Relaxed point defects in LaNb7O12 (P21/c)

Each is one defect in a periodic cell, named by the atoms that it adds and removes. Nearby atoms may have rearranged, and its site needn't be the most stable one. Unless it was free, the lattice is the bulk crystal's, which may come from another functional.

One interstitial O atom (La4Nb28O49, charge +1, atomic moments summing to 0.9 μB), loosely relaxed in r2SCAN:
81
Lattice="0 9.2258 0 -2.5684 0 10.017 10.7973 0 0.005" pbc="T T T"
O 0.116 0.003 0.047
O 4.425 2.393 0.17
Nb 4.383 5.81 0.255
Nb 9.107 3.445 0.39
La 3.486 0.16 0.489
O 9.037 7.071 0.458
O 2.576 4.519 0.611
O 7.575 2.088 0.774
Nb 7.544 5.681 0.928
O 1.168 6.811 1.152
O 5.771 0.019 1.4
O 5.806 4.6 1.405
Nb 1.261 3.255 1.493
Nb -0.332 8.075 1.575
O 3.918 7.064 1.835
O -0.47 2.412 1.852
Nb 4.107 3.564 1.957
O 8.657 9.113 2.037
O 8.765 4.56 2.145
O 2.633 2.048 2.223
Nb 2.473 5.657 2.46
Nb 7.07 1.115 2.658
O 6.924 6.703 2.801
O 0.816 9.123 2.832
O 5.513 2.5 3.092
O 0.834 4.532 3.126
Nb 5.45 8.105 3.137
O 9.95 7.025 3.177
Nb 9.848 3.611 3.545
O 3.716 9.203 3.615
O 3.803 4.633 3.7
O 8.301 2.38 3.776
Nb 8.14 8.069 3.801
Nb 1.973 1.053 4.103
O 2.001 6.693 4.208
La 6.182 4.81 4.549
O 0.416 2.41 4.562
Nb 0.428 8.018 4.618
Nb 5.139 1.253 4.671
O 4.991 6.899 4.822
O 9.218 4.655 4.957
O -1.281 9.199 5.012
O 3.237 2.336 5.202
Nb 3.113 7.986 5.332
Nb 7.801 1.18 5.402
O 7.693 6.796 5.435
La 2.267 4.485 5.623
O 6.278 2.532 5.785
Nb 6.249 8.185 5.944
Nb 0.077 1.131 6.181
O -0.085 6.819 6.217
O 4.51 0.021 6.402
O 4.544 4.607 6.451
Nb 9.035 5.769 6.638
Nb 2.789 1.095 6.865
O -1.692 2.17 6.851
O 2.724 6.719 6.896
O 7.342 4.71 7.082
O 7.437 0.09 7.195
O 1.3 2.49 7.21
Nb 1.192 8.088 7.342
O -0.463 4.588 7.588
Nb 5.792 3.468 7.691
O 5.65 7.147 7.83
O -0.361 0.116 7.998
O 4.257 2.11 8.135
Nb 4.221 5.728 8.173
O 8.593 7.022 8.176
Nb -2.132 1.082 8.443
O 2.498 4.576 8.507
O 2.464 9.217 8.601
O 7.06 2.205 8.823
Nb 0.701 3.621 8.845
Nb 6.878 5.798 8.861
Nb -0.916 5.834 9.248
O 0.621 7.186 9.254
La 4.785 9.084 9.515
O -0.862 2.301 9.613
Nb 3.87 3.371 9.696
O 3.626 6.925 9.85
O -2.496 4.604 9.99

La in place of one Nb atom (La5Nb27O48, charge +2), loosely relaxed in r2SCAN:
80
Lattice="0 9.2258 0 -2.5684 0 10.017 10.7973 0 0.005" pbc="T T T"
O 10.645 9.157 0.054
O 4.573 2.264 0.215
Nb 4.398 5.88 0.311
Nb 9.099 3.39 0.396
La 3.517 0.141 0.526
O 9.058 7.024 0.462
O 7.531 2.128 0.86
Nb 7.531 5.694 0.915
Nb 1.397 3.42 1.143
O 1.188 7.01 1.163
O 5.841 0.014 1.432
O 5.802 4.613 1.406
Nb -0.423 8.073 1.651
O -0.421 2.407 1.83
O 3.984 7.153 1.847
Nb 4.082 3.506 1.863
O 8.653 9.111 2.091
O 2.635 2.054 2.186
O 8.704 4.582 2.188
Nb 2.47 5.767 2.305
Nb 7.094 1.142 2.703
O 0.848 4.626 2.83
O 6.948 6.705 2.794
O 0.762 9.184 2.8
O 5.555 2.487 3.131
Nb 5.48 8.087 3.132
O 9.954 6.907 3.249
Nb -0.837 3.625 3.305
O 3.731 4.633 3.576
O 3.718 9.177 3.575
Nb 8.167 8.019 3.841
O 8.402 2.386 3.882
Nb 2.007 1.074 3.973
O 1.897 6.777 4.174
O 0.707 2.526 4.287
La 6.072 4.713 4.487
Nb 0.316 8.067 4.578
Nb 5.137 1.196 4.667
O 4.939 6.854 4.797
O -1.271 0.044 5.014
O 3.287 2.28 5.147
O -1.033 4.387 5.167
Nb 3.045 7.986 5.313
Nb 7.748 1.118 5.448
O 7.765 6.675 5.421
La 2.318 4.54 5.507
O 6.218 2.465 5.788
Nb 6.232 8.07 5.922
O -0.155 6.899 6.213
La -0.257 2.134 6.316
O 4.53 4.56 6.441
O 4.512 9.181 6.386
Nb -1.694 5.653 6.602
Nb 2.869 1.141 6.872
O 2.661 6.766 6.886
O 7.35 4.681 7.04
O 8.518 2.268 7.107
O 1.702 2.744 7.239
O 7.451 9.132 7.179
Nb 1.137 8.187 7.32
Nb 5.814 3.416 7.698
O -0.491 4.582 7.835
O 5.687 7.086 7.801
O -0.472 0.125 7.928
O 4.273 2.033 8.187
Nb 4.206 5.724 8.152
O 8.698 6.755 8.164
Nb 8.569 0.886 8.506
O 2.412 0.027 8.554
O 2.475 4.688 8.672
Nb 6.888 5.739 8.835
O 6.868 2.029 8.943
Nb 0.788 3.548 9.131
O 0.709 7.125 9.154
O -0.803 2.142 9.524
Nb -0.818 5.771 9.604
La 4.888 9.112 9.552
Nb 3.86 3.366 9.705
O 3.731 6.972 9.808
O -2.534 4.571 9.994

La in place of one Nb atom (La5Nb27O48, charge +4), loosely relaxed in r2SCAN:
80
Lattice="0 9.2258 0 -2.5684 0 10.017 10.7973 0 0.005" pbc="T T T"
O -0.005 0.164 0.059
O 4.508 2.391 0.213
Nb 4.5 5.892 0.235
Nb 9.126 3.381 0.392
O 9.024 7.075 0.428
La 3.541 0.213 0.517
O 7.581 2.095 0.779
O 0.904 6.973 0.832
Nb 7.568 5.674 0.952
Nb 1.192 3.096 1.179
O 5.815 0.052 1.414
O 5.819 4.602 1.413
Nb 10.331 8.227 1.544
O 4.146 7.187 1.691
O -0.448 2.255 1.864
Nb 4.077 3.573 1.907
O 8.612 9.143 2.027
O 2.561 2.044 2.172
O 8.808 4.557 2.154
La 2.2 6.298 2.573
Nb 7.053 1.151 2.657
O 0.837 4.37 2.692
O 6.954 6.706 2.797
O 0.97 8.917 2.839
O 5.478 2.48 3.082
Nb 5.485 8.102 3.109
O -0.785 7.079 3.172
Nb 9.907 3.551 3.462
O 3.674 4.555 3.521
O 3.702 9.104 3.646
O 8.303 2.442 3.786
Nb 8.168 8.054 3.812
Nb 1.993 1.016 4.118
O 0.499 2.433 4.541
La 6.03 4.756 4.476
Nb 5.121 1.214 4.674
O 1.804 6.551 4.693
Nb 0.382 8.069 4.731
O 4.949 6.878 4.799
O -1.113 4.704 4.931
O -1.29 0.025 5.028
O 3.258 2.296 5.204
Nb 7.787 1.186 5.385
O 7.739 6.738 5.411
Nb 3.095 7.984 5.471
La 2.201 4.359 5.705
O 6.25 2.502 5.78
Nb 6.238 8.117 5.916
Nb 0.081 1.209 6.208
O 4.537 0.007 6.446
O 4.526 4.591 6.43
O -0.19 6.937 6.382
Nb 9.077 5.675 6.524
O -1.732 2.199 6.825
Nb 2.796 1.112 6.902
O 7.396 4.663 7.057
O 2.728 6.817 7.086
O 1.31 2.528 7.244
O 7.45 9.22 7.163
Nb 1.156 8.114 7.438
Nb 5.804 3.447 7.662
O -0.493 4.614 7.724
O 5.693 7.09 7.797
O -0.394 0.132 8.026
O 4.27 2.117 8.138
O 8.641 6.809 8.132
Nb 4.227 5.72 8.156
Nb 8.618 0.998 8.335
O 2.468 4.617 8.566
O 2.447 0.039 8.653
O 7.07 2.213 8.78
Nb 6.888 5.774 8.843
Nb 0.708 3.611 9.026
O 0.599 7.098 9.302
Nb -0.954 5.792 9.396
O -0.769 2.234 9.533
La 4.801 9.086 9.484
Nb 3.891 3.37 9.7
O 3.738 6.924 9.826
O -2.525 4.534 9.97

La in place of one Nb atom (La5Nb27O48, charge -2), loosely relaxed in r2SCAN:
80
Lattice="0 9.2258 0 -2.5684 0 10.017 10.7973 0 0.005" pbc="T T T"
O 9.888 9.125 0.13
O 4.59 2.304 0.217
Nb 4.388 5.854 0.299
La 3.671 0.15 0.381
Nb 9.078 3.425 0.38
O 9.074 6.88 0.569
O 7.544 2.109 0.809
Nb 7.524 5.665 0.934
O 1.191 7.111 1.126
Nb 1.398 3.486 1.195
O 5.855 0.013 1.402
O 5.787 4.615 1.415
Nb 10.348 8.118 1.674
O -0.399 2.439 1.838
O 3.979 7.149 1.824
Nb 4.059 3.543 1.867
O 8.705 4.543 2.213
O 8.607 9.105 2.233
O 2.592 2.206 2.297
Nb 2.457 5.793 2.304
Nb 7.052 1.135 2.695
O 6.91 6.696 2.811
O 0.745 9.199 2.827
O 0.87 4.576 2.951
O 5.545 2.546 3.121
Nb 5.448 8.119 3.123
O 9.891 7.008 3.217
Nb 9.914 3.547 3.417
O 3.697 0.01 3.536
O 3.711 4.672 3.568
O 8.343 2.401 3.82
Nb 8.089 8.039 3.888
Nb 1.97 1.086 4.056
O 1.926 6.709 4.18
La 6.049 4.75 4.463
Nb 5.119 1.242 4.645
O 0.475 2.472 4.562
Nb 0.407 8.05 4.633
O 4.922 6.833 4.74
O -1.245 4.653 5.01
O 9.49 9.186 5.074
O 3.242 2.371 5.161
Nb 3.091 7.989 5.244
Nb 7.765 1.166 5.437
La 2.179 4.482 5.516
O 7.692 6.704 5.492
O 6.244 2.541 5.769
Nb 6.172 8.12 5.885
Nb 0.106 1.172 6.201
O -0.057 6.803 6.248
O 4.492 0.01 6.341
O 4.505 4.618 6.403
Nb 9.092 5.676 6.617
O -1.668 2.112 6.716
Nb 2.809 1.115 6.823
O 2.779 6.683 6.805
O 7.182 0.072 7.078
O 7.4 4.662 7.097
O 1.336 2.533 7.198
Nb 1.283 8.06 7.287
Nb 5.771 3.497 7.68
O 5.671 7.129 7.838
O -0.524 4.637 7.855
O -0.043 0.127 8.024
O 4.22 2.15 8.125
Nb 4.199 5.734 8.163
O 8.681 6.882 8.176
O 2.59 9.187 8.536
La -2.132 0.807 8.608
O 2.447 4.64 8.593
O 6.857 2.242 8.814
Nb 6.864 5.767 8.86
Nb 0.714 3.54 9.093
O 0.715 7.114 9.179
La 4.977 9.135 9.481
Nb -0.836 5.803 9.601
Nb 3.856 3.385 9.691
O -0.605 2.147 9.752
O 3.728 6.961 9.83
O -2.551 4.601 10.011

La in place of one Nb atom (La5Nb27O48, charge -4), loosely relaxed in r2SCAN:
80
Lattice="0 9.2258 0 -2.5684 0 10.017 10.7973 0 0.005" pbc="T T T"
Nb 4.609 5.758 0.134
O 4.538 2.224 0.228
Nb 9.048 3.411 0.368
O 9.104 7.026 0.48
La 3.582 0.102 0.572
O 7.524 2.088 0.779
Nb 7.53 5.691 0.924
O 1.087 7.123 0.879
Nb 1.341 3.382 1.11
O 5.861 0.058 1.407
O 5.822 4.634 1.619
O 4.272 7.201 1.618
Nb 10.348 8.186 1.559
O 10.326 2.345 1.825
Nb 4.019 3.562 1.804
O 8.652 9.178 2.094
O 2.518 2.155 2.234
O 8.744 4.559 2.172
La 2.414 6.297 2.59
Nb 7.039 1.157 2.689
O 7.014 6.745 2.775
O 0.889 9.02 2.839
O 0.83 4.487 2.934
O 5.434 2.439 3.102
Nb 5.513 8.106 3.11
O -0.796 7.067 3.184
Nb -0.831 3.544 3.337
O 3.67 9.127 3.331
O 3.734 4.562 3.567
O 8.254 2.451 3.84
Nb 8.146 8.077 3.85
Nb 2.026 1.037 4.104
La 5.957 4.625 4.37
O 0.436 2.371 4.523
Nb 5.009 1.133 4.701
O 1.865 6.567 4.698
O 4.963 6.797 4.731
Nb 0.435 8.065 4.712
O 9.495 0.009 5.03
O -1.182 4.603 5.017
O 3.233 2.38 5.214
Nb 7.725 1.18 5.389
Nb 3.217 8.059 5.405
O 7.796 6.767 5.473
La 2.18 4.431 5.731
O 6.182 2.502 5.778
Nb 6.196 8.113 5.897
Nb 0.072 1.163 6.17
O -0.15 6.875 6.335
O 4.497 4.627 6.415
Nb 9.076 5.627 6.572
O 4.566 0.014 6.698
O 9.035 2.186 6.828
Nb 2.766 1.122 6.862
O 2.776 6.873 7.042
O 7.371 4.64 7.062
O 7.441 0 7.165
O 1.249 2.483 7.194
Nb 1.169 8.113 7.391
Nb 5.73 3.486 7.68
O -0.494 4.589 7.82
O 5.717 7.103 7.808
O -0.444 0.056 7.994
O 4.187 2.151 8.159
Nb 4.187 5.751 8.203
O 8.688 6.704 8.209
O 2.397 4.55 8.298
Nb 8.617 1.026 8.372
O 2.42 0.043 8.628
O 6.98 2.195 8.764
Nb 6.864 5.737 8.85
Nb 0.739 3.481 9.074
O 0.744 7.059 9.206
La 4.822 9.176 9.369
O -0.834 2.128 9.53
Nb -0.787 5.707 9.569
Nb 3.778 3.449 9.73
O 3.817 7.094 9.819
O 8.032 0.118 10.019
O -2.564 4.57 10.011

La in place of one Nb atom (La5Nb27O48, charge +1, atomic moments summing to 0.9 μB), loosely relaxed in r2SCAN:
80
Lattice="0 9.2258 0 -2.5684 0 10.017 10.7973 0 0.005" pbc="T T T"
O 10.632 9.169 0.053
O 4.569 2.261 0.206
Nb 4.4 5.873 0.313
Nb 9.094 3.394 0.394
La 3.517 0.139 0.538
O 9.064 7.02 0.464
O 7.529 2.126 0.857
Nb 7.536 5.686 0.915
Nb 1.393 3.421 1.137
O 1.192 7.016 1.161
O 5.838 0.012 1.432
O 5.803 4.607 1.406
Nb -0.421 8.078 1.657
O -0.425 2.402 1.822
Nb 4.077 3.502 1.856
O 3.984 7.146 1.851
O 8.646 9.112 2.088
O 2.622 2.056 2.164
O 8.712 4.583 2.188
Nb 2.467 5.765 2.309
Nb 7.089 1.138 2.709
O 0.83 4.647 2.803
O 6.953 6.698 2.791
O 0.784 9.189 2.784
O 5.544 2.485 3.132
Nb 5.485 8.085 3.136
Nb -0.825 3.612 3.309
O 9.962 6.961 3.253
O 3.728 4.621 3.572
O 3.73 9.169 3.568
O 8.392 2.392 3.881
Nb 8.155 8.037 3.852
Nb 2.027 1.06 3.981
O 1.904 6.74 4.195
O 0.714 2.561 4.269
La 6.076 4.707 4.482
Nb 0.382 8.119 4.586
Nb 5.131 1.194 4.67
O 4.956 6.835 4.791
O 9.503 0.025 5.018
O 3.273 2.272 5.156
O -1.036 4.4 5.162
Nb 3.063 7.975 5.316
Nb 7.73 1.114 5.445
O 7.763 6.68 5.421
La 2.317 4.53 5.51
O 6.21 2.476 5.788
Nb 6.224 8.071 5.92
O -0.159 6.937 6.217
La -0.265 2.086 6.269
O 4.531 4.565 6.438
O 4.511 9.185 6.396
Nb -1.676 5.68 6.59
Nb 2.839 1.107 6.89
O 2.663 6.756 6.897
O 7.358 4.689 7.039
O 8.529 2.264 7.105
O 1.672 2.724 7.234
O 7.437 9.136 7.184
Nb 1.153 8.184 7.343
Nb 5.813 3.424 7.7
O -0.486 4.601 7.83
O 5.681 7.09 7.809
O -0.471 0.119 7.952
O 4.276 2.042 8.177
Nb 4.208 5.72 8.158
O 8.692 6.76 8.164
Nb 8.569 0.883 8.499
O 2.445 0.001 8.597
O 2.472 4.68 8.666
Nb 6.883 5.737 8.832
O 6.873 2.04 8.938
Nb 0.776 3.545 9.12
O 0.71 7.127 9.176
O -0.81 2.148 9.521
La 4.883 9.112 9.549
Nb -0.822 5.775 9.603
Nb 3.863 3.364 9.699
O 3.734 6.967 9.816
O -2.538 4.576 9.987

La in place of one O atom (La5Nb28O47, charge +1), loosely relaxed in r2SCAN:
80
Lattice="0 9.2258 0 -2.5684 0 10.017 10.7973 0 0.005" pbc="T T T"
O 4.615 2.269 0.312
Nb 9.097 3.43 0.369
Nb 4.41 5.888 0.351
O 9.097 7.029 0.393
La 3.511 0.169 0.513
O 7.586 2.105 0.804
Nb 7.553 5.723 0.935
Nb 1.423 3.448 1.196
O 1.177 6.99 1.151
O 5.825 0.04 1.401
O 5.823 4.66 1.461
Nb -0.412 8.134 1.668
O -0.398 2.379 1.796
Nb 4.084 3.549 1.925
O 3.955 7.179 1.859
O 8.649 9.141 2.005
O 2.618 2.141 2.248
O 8.79 4.622 2.163
Nb 2.463 5.784 2.358
Nb 7.076 1.169 2.651
O 6.923 6.774 2.749
O 0.75 0.015 2.781
O 0.873 4.569 2.929
O 5.577 2.547 3.118
Nb 5.454 8.163 3.11
O 9.953 7.036 3.212
Nb -0.828 3.54 3.277
O 3.714 0.022 3.557
O 3.715 4.676 3.62
O 8.349 2.48 3.803
Nb 8.111 8.073 3.801
Nb 1.995 1.107 4.063
O 1.913 6.692 4.273
O 0.485 2.502 4.547
La 6.037 4.85 4.518
Nb 5.121 1.28 4.637
Nb 0.496 8.093 4.615
O 4.945 6.912 4.765
O -1.28 0.051 5.009
O -1.133 4.679 5.027
O 3.258 2.37 5.164
Nb 7.761 1.247 5.35
Nb 3.12 8.019 5.297
O 7.67 6.79 5.368
La 2.167 4.49 5.558
O 6.211 2.547 5.768
Nb 6.202 8.205 5.875
Nb 0.181 1.246 6.167
O 4.508 0.063 6.398
O 4.415 4.599 6.449
Nb -1.723 4.397 6.738
Nb 2.81 1.158 6.844
O -1.702 2.456 6.84
O 7.135 4.616 6.884
O 2.688 6.725 6.866
La -1.705 7.856 7.012
O 7.334 0.25 7.155
O 1.368 2.561 7.227
Nb 1.317 8.146 7.344
Nb 5.646 3.43 7.69
O -0.137 4.662 7.815
O 5.673 7.105 7.764
O -0.275 0.258 8.022
O 8.721 5.999 8.014
O 4.173 2.115 8.215
Nb 4.164 5.743 8.167
O 2.491 0.084 8.631
Nb -2.159 1.107 8.578
O 2.477 4.652 8.677
O 6.969 2.26 8.777
Nb 6.812 5.72 8.817
Nb 0.831 3.497 9.19
O 0.687 7.114 9.179
La 4.792 9.118 9.476
O -0.731 2.2 9.614
Nb -0.778 5.712 9.653
Nb 3.86 3.406 9.781
O 3.724 6.996 9.828
O 8.238 9.125 9.933
O -2.528 4.551 9.988

La in place of one O atom (La5Nb28O47, charge +3), loosely relaxed in r2SCAN:
80
Lattice="0 9.2258 0 -2.5684 0 10.017 10.7973 0 0.005" pbc="T T T"
O 10.749 4.756 0.049
O 4.487 2.271 0.164
Nb 4.364 5.819 0.289
O 8.876 7.141 0.291
Nb 9.039 3.508 0.395
La 3.702 0.065 0.584
O 7.608 2.056 0.746
Nb 7.425 5.69 0.902
La 0.103 0.716 1.012
Nb 1.337 3.597 1.182
O 1.2 7.117 1.192
O 5.743 4.555 1.392
O 5.885 9.172 1.395
Nb 4.005 3.468 1.841
Nb 10.123 7.311 1.766
O -0.479 2.587 1.882
O 4.051 7.094 1.863
O 2.446 2.049 2.094
O 8.818 8.969 2.121
O 8.726 4.65 2.156
Nb 2.508 5.793 2.358
Nb 7.122 1.093 2.622
O 6.95 6.681 2.842
O 0.837 4.657 2.922
O 0.695 8.985 2.933
O 5.53 2.418 3.026
Nb 5.492 8.086 3.173
Nb 9.868 3.78 3.535
O 3.735 4.612 3.563
O 9.875 6.737 3.584
O 3.725 9.193 3.568
O 8.338 2.422 3.696
Nb 8.151 8.03 3.917
Nb 1.977 1.048 4.05
O 1.969 6.678 4.275
O 0.484 2.478 4.451
La 6.047 4.761 4.456
Nb 5.135 1.252 4.62
Nb 0.425 8.008 4.702
O 4.984 6.891 4.836
O 3.251 2.34 5.125
O 9.406 4.622 5.118
O -1.293 9.219 5.056
Nb 7.804 1.239 5.286
Nb 3.097 7.99 5.341
La 2.188 4.462 5.526
O 7.712 6.795 5.541
O 6.261 2.544 5.733
Nb 6.221 8.181 5.951
Nb 0.122 1.23 6.082
O -0.11 6.837 6.329
O 4.506 0.052 6.403
O 4.497 4.56 6.427
O -1.665 2.445 6.578
Nb 9.051 5.785 6.72
Nb 2.773 1.158 6.813
O 2.683 6.765 6.918
O 7.45 0.144 7.134
O 7.354 4.672 7.099
O 1.294 2.564 7.158
Nb 1.175 8.138 7.37
Nb 5.762 3.444 7.657
O 5.577 7.109 7.763
O -0.447 0.178 7.894
O -0.583 4.673 7.886
Nb 8.735 1.334 8.013
O 4.261 2.089 8.125
Nb 4.124 5.685 8.125
O 8.585 6.916 8.256
O 2.451 0.045 8.572
O 2.395 4.583 8.602
Nb 6.793 5.771 8.78
O 7.133 2.132 8.945
Nb 0.652 3.532 9.061
O 0.685 7.178 9.244
La 4.697 9.051 9.329
O -0.974 2.216 9.549
Nb -0.852 5.865 9.613
Nb 3.839 3.336 9.689
O 3.616 6.94 9.764

La in place of one O atom (La5Nb28O47, charge +5), loosely relaxed in r2SCAN:
80
Lattice="0 9.2258 0 -2.5684 0 10.017 10.7973 0 0.005" pbc="T T T"
O 10.783 4.721 0.025
O 4.514 2.263 0.166
Nb 4.379 5.818 0.291
Nb 9.076 3.56 0.39
O 9.045 7.086 0.442
La 3.621 0.093 0.604
O 7.705 2.001 0.72
La 10.405 0.771 0.848
Nb 7.439 5.693 0.917
Nb 1.375 3.552 1.186
O 1.22 7.047 1.21
O 5.781 4.552 1.392
O 5.851 9.171 1.404
Nb 4.043 3.468 1.841
O -0.436 2.575 1.873
O 4.045 7.086 1.867
Nb 10.265 7.324 1.964
O 2.524 2.081 2.139
O 8.81 4.705 2.134
O 8.787 8.917 2.177
Nb 2.538 5.757 2.367
Nb 7.083 1.088 2.61
O 0.608 8.945 2.801
O 0.831 4.644 2.903
O 6.926 6.669 2.863
O 5.542 2.407 3.02
Nb 5.468 8.081 3.173
Nb 9.875 3.733 3.558
O 3.756 4.606 3.575
O 9.832 6.682 3.648
O 3.706 9.188 3.557
O 8.347 2.434 3.654
Nb 8.109 8.018 3.949
Nb 1.961 1.055 3.987
O 1.957 6.696 4.253
O 0.48 2.483 4.412
La 6.044 4.791 4.476
Nb 5.121 1.257 4.621
Nb 0.406 8.014 4.694
O 4.964 6.909 4.861
O 9.491 0.003 5.035
O 3.213 2.316 5.085
O 9.446 4.628 5.103
Nb 7.786 1.249 5.276
Nb 3.086 7.986 5.333
La 2.204 4.484 5.551
O 7.698 6.803 5.576
O 6.254 2.557 5.724
Nb 0.111 1.235 6.047
Nb 6.212 8.2 5.971
O -0.111 6.851 6.315
O 4.48 0.062 6.4
O 4.501 4.576 6.441
O -1.663 2.464 6.543
Nb 9.059 5.775 6.74
Nb 2.747 1.172 6.788
O 2.705 6.78 6.93
O 7.461 0.178 7.13
O 1.278 2.573 7.128
O 7.365 4.686 7.112
Nb 1.164 8.135 7.358
Nb 5.778 3.466 7.658
O 5.597 7.156 7.822
O -0.44 0.184 7.851
O -0.557 4.65 7.879
Nb -2.017 1.357 7.986
O 4.243 2.115 8.109
Nb 4.154 5.688 8.152
O 8.625 6.917 8.271
O 2.397 0.066 8.555
O 2.426 4.57 8.61
Nb 6.823 5.811 8.802
O 7.131 2.187 8.886
Nb 0.681 3.518 9.065
O 0.689 7.167 9.242
La 4.581 9.056 9.264
O -0.99 2.128 9.608
Nb -0.83 5.829 9.609
Nb 3.869 3.329 9.7
O 3.647 6.94 9.795

La in place of one O atom (La5Nb28O47, charge -1), loosely relaxed in r2SCAN:
80
Lattice="0 9.2258 0 -2.5684 0 10.017 10.7973 0 0.005" pbc="T T T"
O 4.598 2.233 0.298
Nb 9.095 3.409 0.384
Nb 4.409 5.856 0.363
O 9.07 7.047 0.401
La 3.463 0.142 0.493
O 7.574 2.083 0.816
Nb 7.554 5.701 0.942
Nb 1.419 3.425 1.197
O 1.202 7.008 1.165
O 5.82 0.035 1.428
O 5.826 4.624 1.473
Nb -0.371 8.263 1.525
O -0.398 2.355 1.806
Nb 4.075 3.522 1.918
O 3.978 7.149 1.876
O 8.64 9.153 2.007
O 8.793 4.601 2.165
O 2.617 2.121 2.263
Nb 2.463 5.761 2.342
Nb 7.067 1.161 2.694
O 6.947 6.769 2.736
O 0.829 0.002 2.76
O 0.886 4.543 2.917
O 9.982 7.108 3.12
Nb 5.48 8.144 3.134
O 5.547 2.523 3.15
Nb -0.828 3.519 3.306
O 3.729 0.001 3.599
O 3.7 4.644 3.625
O 8.308 2.504 3.817
Nb 8.158 8.053 3.802
Nb 1.998 1.08 4.088
O 1.921 6.701 4.22
La 5.996 4.805 4.536
O 0.505 2.475 4.552
Nb 0.454 8.07 4.577
Nb 5.151 1.243 4.689
O -1.216 0.142 4.768
O 4.957 6.89 4.784
O -0.981 4.691 4.945
O 3.261 2.337 5.2
Nb 3.096 7.989 5.304
Nb 7.833 1.276 5.43
O 7.726 6.641 5.363
La 2.124 4.461 5.543
O 6.24 2.551 5.784
Nb 6.248 8.16 5.912
Nb 0.034 1.268 6.217
O 4.495 0.003 6.39
O 4.405 4.577 6.455
Nb 9.069 4.77 6.648
O -1.691 2.706 6.784
Nb 2.775 1.106 6.862
O 2.691 6.706 6.874
La -1.713 7.96 6.898
O 7.125 4.647 6.96
O 7.195 0.266 7.25
O 1.346 2.549 7.211
Nb 1.255 8.111 7.333
Nb 5.66 3.418 7.707
O 5.651 7.075 7.771
O -0.244 4.635 7.899
O 8.685 6.237 8.129
O -0.201 0.232 8.152
O 4.184 2.079 8.208
Nb 4.149 5.72 8.176
Nb -2.098 1.207 8.335
O 2.513 0.009 8.625
O 2.462 4.623 8.672
O 7.012 2.29 8.797
Nb 6.801 5.708 8.842
Nb 0.803 3.485 9.188
O 0.71 7.078 9.189
La 4.815 9.097 9.494
O -0.755 2.181 9.626
Nb -0.784 5.704 9.673
Nb 3.857 3.378 9.776
O 3.716 6.971 9.841
O 8.242 9.18 9.885
O -2.538 4.56 10.004

La in place of one O atom (La5Nb28O47, charge +2, atomic moments summing to 0.6 μB), loosely relaxed in r2SCAN:
80
Lattice="0 9.2258 0 -2.5684 0 10.017 10.7973 0 0.005" pbc="T T T"
O 4.603 2.268 0.3
Nb 9.101 3.425 0.372
Nb 4.413 5.89 0.354
O 9.099 7.033 0.395
La 3.502 0.171 0.55
O 7.588 2.103 0.802
Nb 7.548 5.718 0.938
Nb 1.419 3.452 1.191
O 1.176 6.988 1.157
O 5.819 0.049 1.406
O 5.822 4.653 1.458
Nb 10.372 8.11 1.659
O -0.397 2.38 1.808
Nb 4.083 3.546 1.921
O 3.956 7.175 1.866
O 8.657 9.149 2.007
O 2.615 2.136 2.241
O 8.792 4.624 2.166
Nb 2.466 5.782 2.359
Nb 7.077 1.18 2.65
O 6.916 6.779 2.741
O 0.783 9.219 2.777
O 0.875 4.569 2.932
O 5.573 2.545 3.119
Nb 5.45 8.163 3.108
O 9.961 7.035 3.207
Nb -0.824 3.548 3.277
O 3.711 0.019 3.573
O 3.711 4.672 3.62
O 8.354 2.486 3.817
Nb 8.106 8.072 3.788
Nb 1.994 1.113 4.053
O 1.913 6.713 4.256
La 6.031 4.854 4.519
Nb 5.123 1.283 4.641
O 0.485 2.499 4.552
Nb 0.489 8.117 4.573
O 4.933 6.927 4.771
O -1.269 0.054 4.985
O -1.109 4.703 5.055
O 3.254 2.366 5.166
Nb 7.762 1.25 5.349
O 7.662 6.778 5.35
Nb 3.102 8.014 5.306
La 2.174 4.487 5.558
O 6.217 2.538 5.775
Nb 6.206 8.198 5.881
Nb 0.169 1.252 6.172
O 4.503 0.052 6.388
O 4.413 4.596 6.451
Nb -1.722 4.38 6.748
Nb 2.809 1.154 6.842
O -1.699 2.447 6.844
O 7.137 4.616 6.894
O 2.682 6.744 6.885
La -1.697 7.836 6.956
O 7.362 0.223 7.167
O 1.36 2.559 7.217
Nb 1.302 8.17 7.384
Nb 5.646 3.422 7.69
O -0.125 4.699 7.802
O 5.673 7.103 7.765
O -0.295 0.251 8.015
O 8.72 6.019 8.009
O 4.172 2.105 8.212
Nb 4.162 5.743 8.168
O 2.493 0.068 8.618
Nb -2.16 1.086 8.581
O 2.476 4.651 8.679
O 6.981 2.254 8.777
Nb 6.814 5.716 8.814
Nb 0.826 3.504 9.184
O 0.693 7.135 9.201
La 4.804 9.11 9.488
O -0.746 2.21 9.598
Nb -0.779 5.725 9.651
Nb 3.857 3.398 9.778
O 3.727 6.994 9.832
O 8.244 9.12 9.94
O -2.527 4.557 9.984
